Relaxed crystal structures

Ti3Co20B6 (Fm-3m), relaxed in r2SCAN:
{"group": "Fm-3m", "cell": {"a": 10.464}, "sites": [["Ti", "4a", 0, 0, 0], ["Ti", "8c", 0.25, 0.25, 0.25], ["Co", "32f", 0.383, 0.383, 0.383], ["Co", "48h", 0, 0.1736, 0.1736], ["B", "24e", 0.2683, 0, 0]]}
